Relaxed structures from a DFT study of gaseous TiCl4(NCMe); name: (acetonitrile)tetrachlorotitanium

They can include metastable forms and fragments. An ion may have rearranged or come apart. Learned potentials proposed many of the starting structures.

The neutral form of TiCl4(NCMe) (2 C, 4 Cl, 3 H, 1 N and 1 Ti atoms, singlet), relaxed in ωB97X-D3(BJ):
11
pbc="F F F"
Ti -0.343 2.253 0.006
Cl -0.679 4.411 0.004
Cl -1.044 1.85 2.047
Cl 1.821 2.295 -0.359
Cl -1.674 1.754 -1.668
C 0.393 -2.583 -0.007
C 0.177 -1.143 -0.001
N 0.007 -0.014 0.003
H 1.464 -2.789 -0.05
H -0.097 -3.019 -0.878
H -0.025 -3.016 0.903

The cation of TiCl4(NCMe) (2 C, 4 Cl, 3 H, 1 N and 1 Ti atoms, charge +1, doublet), relaxed in ωB97X-D3(BJ):
11
pbc="F F F"
Ti -0.196 2.077 -0.171
Cl -1.04 4.057 0.653
Cl -1.483 1.826 1.746
Cl 1.882 2.495 -0.18
Cl -0.995 2.076 -2.133
C 0.373 -2.579 0.025
C 0.176 -1.143 -0.006
N 0.021 -0.01 -0.032
H 0.395 -2.915 1.064
H 1.319 -2.82 -0.464
H -0.451 -3.063 -0.503

The anion of TiCl4(NCMe) (2 C, 4 Cl, 3 H, 1 N and 1 Ti atoms, charge -1, doublet), relaxed in ωB97X-D3(BJ):
11
pbc="F F F"
Ti -1.525 1.772 0.511
Cl 0.54 2.61 0.025
Cl -2.282 0.518 -1.239
Cl -3.085 3.382 0.869
Cl -1.187 0.443 2.333
C 0.943 -1.093 -0.319
C 1.881 -2.173 -0.612
N 2.619 -3.024 -0.843
H 0.619 -1.142 0.722
H 1.412 -0.124 -0.489
H 0.063 -1.169 -0.958

The neutral form of TiCl3(NCMe) (2 C, 3 Cl, 3 H, 1 N and 1 Ti atoms, doublet), relaxed in ωB97X-D3(BJ):
10
pbc="F F F"
Ti -0.754 1.211 1.954
Cl -1.867 -0.422 2.997
Cl -1.796 2.946 1.042
Cl 1.242 1.547 2.919
C 0.688 -1.132 -1.881
C 0.22 -0.395 -0.718
N -0.146 0.184 0.195
H 0.015 -1.968 -2.075
H 0.704 -0.466 -2.745
H 1.694 -1.506 -1.688

The cation of TiCl3(NCMe) (2 C, 3 Cl, 3 H, 1 N and 1 Ti atoms, charge +1, singlet), relaxed in ωB97X-D3(BJ):
10
pbc="F F F"
Ti -0.648 1.122 1.913
Cl -1.462 -0.334 3.219
Cl -2.086 2.564 1.331
Cl 1.1 2.013 2.709
C 0.656 -1.136 -1.938
C 0.247 -0.431 -0.743
N -0.077 0.127 0.205
H 0.967 -2.147 -1.665
H -0.187 -1.179 -2.632
H 1.49 -0.6 -2.398

The anion of TiCl3(NCMe) (2 C, 3 Cl, 3 H, 1 N and 1 Ti atoms, charge -1, triplet), relaxed in ωB97X-D3(BJ):
10
pbc="F F F"
Ti -0.715 1.183 1.967
Cl -2.197 -0.434 2.906
Cl -1.705 3.105 0.959
Cl 1.386 1.496 3.054
C 0.684 -1.134 -1.883
C 0.252 -0.417 -0.691
N -0.088 0.149 0.25
H 0.322 -2.163 -1.85
H 0.286 -0.645 -2.774
H 1.774 -1.141 -1.937
